Relaxed surfaces of TlV4S8 (R3m)

Miller indices refer to the conventional cell with roughly a = 6.7 Å, c = 23.4 Å. A slab's termination, or an adsorbate's site, needn't be the most stable one. Unless it was free, the lattice is the bulk crystal's, which may come from another functional.

A (0001) slab (32 S, 4 Tl and 16 V atoms, net moment 0.3 μB), relaxed in r2SCAN with the first 18 atoms held:
52
Lattice="6.6936 0 0 0 11.5937 0 0 0 30.2012" pbc="T T F"
S 0 0 12.312
S 3.347 5.797 12.312
S 1.656 2.908 12.531
S 5.037 2.908 12.531
S 0 5.777 12.531
S 1.691 8.705 12.531
S 5.003 8.705 12.531
S 3.347 11.574 12.531
Tl 3.347 1.932 15.101
Tl 0 7.729 15.101
S 0 0 17.411
S 3.347 5.797 17.411
S 1.656 2.908 17.573
S 5.038 2.908 17.573
S 0 5.777 17.573
S 1.691 8.705 17.573
S 5.003 8.705 17.573
S 3.347 11.573 17.573
Tl 3.347 9.548 7.531
S 3.347 1.973 9.604
S 0 7.761 9.601
S 1.703 4.847 9.709
S 4.99 4.847 9.709
S 1.629 10.66 9.709
S 5.064 10.66 9.709
S 0 2.001 9.801
S 3.347 7.775 9.797
V 0 4.039 10.935
V 3.347 9.841 10.999
V 1.809 1.026 11.092
V 4.885 1.026 11.092
V 1.516 6.789 11.09
V 5.177 6.789 11.09
V 3.347 3.682 11.199
V 0 9.469 11.212
V 3.347 2.013 18.847
V 0 7.902 18.831
V 1.82 4.825 18.908
V 4.874 4.825 18.908
V 1.521 10.656 18.934
V 5.172 10.656 18.934
V 0 1.712 19.013
V 3.347 7.52 19.009
S 0 3.821 20.161
S 3.347 9.619 20.162
S 1.695 0.938 20.34
S 4.999 0.938 20.34
S 1.624 6.743 20.324
S 5.069 6.743 20.324
S 3.347 3.844 20.401
S 0 9.665 20.401
Tl 3.347 5.98 22.52

A (0001) slab (16 S, 2 Tl and 8 V atoms, net moment 0.8 μB), relaxed in r2SCAN with the first 9 atoms held:
26
Lattice="6.6936 0 0 -3.3468 5.7968 0 0 0 27.6312" pbc="T T F"
V 0 3.865 10.973
V 1.827 1.055 11.135
V 4.867 1.055 11.135
V 3.347 3.687 11.135
S 0 0 12.312
S -1.656 2.908 12.531
S 1.656 2.908 12.531
S 0 5.777 12.531
Tl 3.347 1.932 15.101
Tl 0 3.865 7.575
S 3.347 1.932 9.586
S 0 1.9 9.732
S -1.701 4.847 9.732
S 1.701 4.847 9.732
S 0 0 17.403
S -1.659 2.907 17.552
S 1.659 2.907 17.552
S 0 5.781 17.552
V 3.347 1.932 18.801
V 0 1.758 18.946
V -1.825 4.918 18.946
V 1.825 4.918 18.946
S 0 3.865 20.119
S 1.683 0.972 20.332
S 5.011 0.972 20.332
S 3.347 3.853 20.332

A (10-14) slab (48 S, 6 Tl and 24 V atoms), relaxed in r2SCAN with the first 26 atoms held:
78
Lattice="6.6936 0 0 0 21.991 0 0 0 25.4251" pbc="T T F"
S 3.347 0.881 11.403
S 3.347 11.876 11.403
S 0 0.711 11.543
S 0 11.707 11.543
V 1.827 10.128 11.62
V 4.867 10.128 11.62
V 1.827 21.123 11.62
V 4.867 21.123 11.62
S 0 8.542 11.982
S 0 19.537 11.982
S 3.347 8.413 12.081
S 3.347 19.408 12.081
Tl 0 5.411 12.331
Tl 0 16.407 12.331
S 1.691 2.897 13.443
S 5.003 2.897 13.443
S 1.691 13.893 13.443
S 5.003 13.893 13.443
V 3.347 1.117 13.858
V 0 1.357 13.871
V 3.347 12.113 13.858
V 0 12.352 13.871
S 1.656 10.558 14.022
S 5.038 10.558 14.022
S 1.656 21.553 14.022
S 5.038 21.553 14.022
S 3.347 7.7 7.327
S 0 7.784 7.293
S 3.347 18.695 7.327
S 0 18.779 7.293
S 3.347 4.714 7.392
S 3.347 15.71 7.392
S 0 4.564 7.492
S 0 15.56 7.492
V 1.572 6.171 7.878
V 5.122 6.171 7.878
V 1.572 17.167 7.879
V 5.122 17.167 7.879
Tl 3.347 1.844 8.443
Tl 3.347 12.839 8.443
S 1.693 9.887 9.29
S 5.001 9.887 9.29
S 1.693 20.883 9.29
S 5.001 20.883 9.29
V 0 8.304 9.726
V 3.347 8.27 9.708
V 0 19.299 9.726
V 3.347 19.265 9.708
S 1.681 6.489 10.025
S 5.012 6.489 10.025
S 1.681 17.484 10.025
S 5.012 17.484 10.025
S 3.347 4.964 15.355
S 0 5.051 15.354
S 0 16.046 15.354
S 3.347 15.959 15.355
V 1.545 3.26 15.773
V 5.148 3.26 15.773
V 1.545 14.255 15.773
V 5.148 14.255 15.773
S 3.347 1.7 16.111
S 3.347 12.695 16.111
S 0 1.574 16.219
S 0 12.57 16.219
Tl 3.347 9.194 16.567
Tl 3.347 20.19 16.567
V 3.347 5.35 17.496
V 0 5.391 17.538
V 3.347 16.345 17.496
V 0 16.386 17.537
S 1.707 6.907 17.944
S 4.986 6.907 17.944
S 1.707 17.902 17.944
S 4.986 17.902 17.944
S 1.675 3.816 18.134
S 5.018 3.816 18.134
S 1.675 14.811 18.134
S 5.018 14.811 18.134

A (20-25) slab (48 S, 6 Tl and 24 V atoms, net moment 0.4 μB), relaxed in r2SCAN with the first 26 atoms held:
78
Lattice="6.6936 0 0 -3.3468 18.3845 0 0 0 27.5332" pbc="T T F"
Tl 0 18.155 12.212
S -1.656 12.076 12.548
S 1.656 12.076 12.548
S 0 2.752 12.642
S 3.347 2.9 12.574
V 1.52 4.527 12.577
V 5.174 4.527 12.577
V 3.347 13.628 12.737
S -1.691 15.456 12.732
S 1.691 15.456 12.732
S 0 6.279 12.757
V 0 13.859 12.803
S 3.347 6.083 12.855
Tl 3.347 10.486 14.678
S 1.691 4.407 15.014
S 5.003 4.407 15.014
S 3.347 13.615 15.04
V -1.52 15.242 15.043
V 1.52 15.242 15.043
S 0 13.467 15.107
V 0 5.959 15.203
S 1.656 7.787 15.198
S 5.037 7.787 15.198
S 0 16.995 15.223
V 3.347 6.19 15.269
S 3.347 16.798 15.321
S 0 0.185 7.233
S -1.646 9.4 7.193
S 1.646 9.4 7.193
S 3.347 0.017 7.292
Tl 3.347 15.513 7.596
S 3.347 3.193 7.835
S -1.71 12.458 7.76
S 1.71 12.458 7.76
S 0 3.11 7.85
V 1.774 1.49 8.038
V 4.92 1.49 8.038
V 3.347 10.728 7.981
V 0 10.847 7.975
Tl 0 7.504 9.031
S 0 10.58 10.139
S 1.664 1.311 10.203
S 5.03 1.311 10.203
S 3.347 10.469 10.179
V -1.814 12.314 10.168
V 1.814 12.314 10.168
V 0 3.122 10.299
V 3.347 3.138 10.319
S 1.662 4.783 10.257
S 5.032 4.783 10.257
S 3.347 14.045 10.297
S 0 13.861 10.369
Tl 0 2.904 17.547
S 0 6.046 17.538
S 0 9.374 17.529
S -1.649 15.007 17.52
S 1.649 15.007 17.52
S 1.669 0.07 17.611
S 5.025 0.07 17.611
S 3.347 5.878 17.609
V 1.81 7.628 17.553
V 4.884 7.628 17.553
S 3.347 9.466 17.553
V 3.347 16.629 17.644
V 0 16.656 17.641
V 0 9.271 19.704
Tl 0 13.254 19.742
V 3.347 9.295 19.758
V -1.764 18.297 19.791
V 1.764 18.297 19.791
S 1.673 7.63 19.978
S 5.021 7.63 19.978
S 0 16.645 20.025
S 3.347 16.602 20.077
S 0 1.434 20.433
S 3.347 1.206 20.51
S -1.641 10.679 20.496
S 1.641 10.679 20.496

A (10-17) slab (64 S, 8 Tl and 32 V atoms), relaxed in r2SCAN with the first 36 atoms held:
104
Lattice="6.6936 0 0 0 31.2482 0 0 0 26.2986" pbc="T T F"
Tl 3.347 2.522 11.347
Tl 0 18.146 11.347
S 1.691 7.933 11.62
S 5.003 7.933 11.62
S 3.347 13.532 11.647
S 1.656 23.557 11.62
S 5.038 23.557 11.62
S 0 29.156 11.647
S 0 13.405 11.827
S 3.347 29.029 11.827
V 1.827 11.902 12.318
V 4.867 11.902 12.318
V 1.52 27.526 12.318
V 5.174 27.526 12.318
S 1.656 0.391 13.083
S 5.037 0.391 13.083
S 0 10.468 13.086
S 1.691 16.015 13.083
S 5.003 16.015 13.083
S 3.347 26.092 13.086
S 3.347 10.37 13.215
S 0 25.994 13.215
V 0 14.642 13.902
V 3.347 30.266 13.902
V 3.347 14.407 13.953
V 0 30.031 13.953
Tl 0 7.541 14.248
Tl 3.347 23.165 14.248
S 3.347 2.926 14.549
S 1.656 12.951 14.521
S 5.038 12.951 14.521
S 0 18.55 14.549
S 1.691 28.575 14.521
S 5.003 28.575 14.521
S 0 2.799 14.728
S 3.347 18.423 14.728
S 1.64 5.758 7.405
S 5.054 5.758 7.405
S 1.707 21.382 7.405
S 4.987 21.382 7.405
V 3.347 4.531 8.44
V 0 20.155 8.44
V 0 4.408 8.518
V 3.347 20.032 8.519
S 1.697 2.876 8.593
S 4.997 2.876 8.593
S 1.65 18.5 8.593
S 5.044 18.5 8.593
S 0 8.488 8.662
S 3.347 24.112 8.662
Tl 3.347 12.968 8.754
Tl 0 28.592 8.754
S 3.347 8.392 8.886
S 0 24.016 8.886
V 1.519 6.959 9.469
V 5.175 6.959 9.469
V 1.828 22.583 9.469
V 4.866 22.583 9.469
S 1.646 10.998 10.163
S 5.048 10.998 10.163
S 1.701 26.622 10.163
S 4.992 26.622 10.163
S 3.347 5.487 10.385
S 0 21.111 10.385
S 0 5.396 10.491
S 3.347 21.02 10.491
V 0 9.324 10.949
V 3.347 24.948 10.949
V 3.347 9.63 10.981
V 0 25.254 10.981
V 1.822 1.305 15.264
V 4.871 1.305 15.264
V 1.525 16.929 15.264
V 5.169 16.929 15.264
S 1.675 5.323 15.87
S 5.018 5.323 15.87
S 1.671 20.947 15.87
S 5.022 20.947 15.87
S 3.347 15.477 16.011
S 0 31.101 16.011
S 0 15.378 16.122
S 3.347 31.002 16.122
V 0 3.768 16.828
V 3.347 3.77 16.82
V 0 19.394 16.82
V 3.347 19.392 16.828
Tl 3.347 12.562 16.948
Tl 0 28.187 16.948
S 1.691 2.306 17.52
S 5.003 2.306 17.52
S 0 7.954 17.549
S 1.656 17.93 17.52
S 5.038 17.93 17.52
S 3.347 23.578 17.549
V 1.59 6.32 17.808
V 5.104 6.32 17.808
S 3.347 7.823 17.787
V 1.757 21.944 17.808
V 4.936 21.944 17.808
S 0 23.447 17.787
S 3.347 5.011 18.829
S 0 20.635 18.829
S 0 5.016 18.914
S 3.347 20.64 18.914
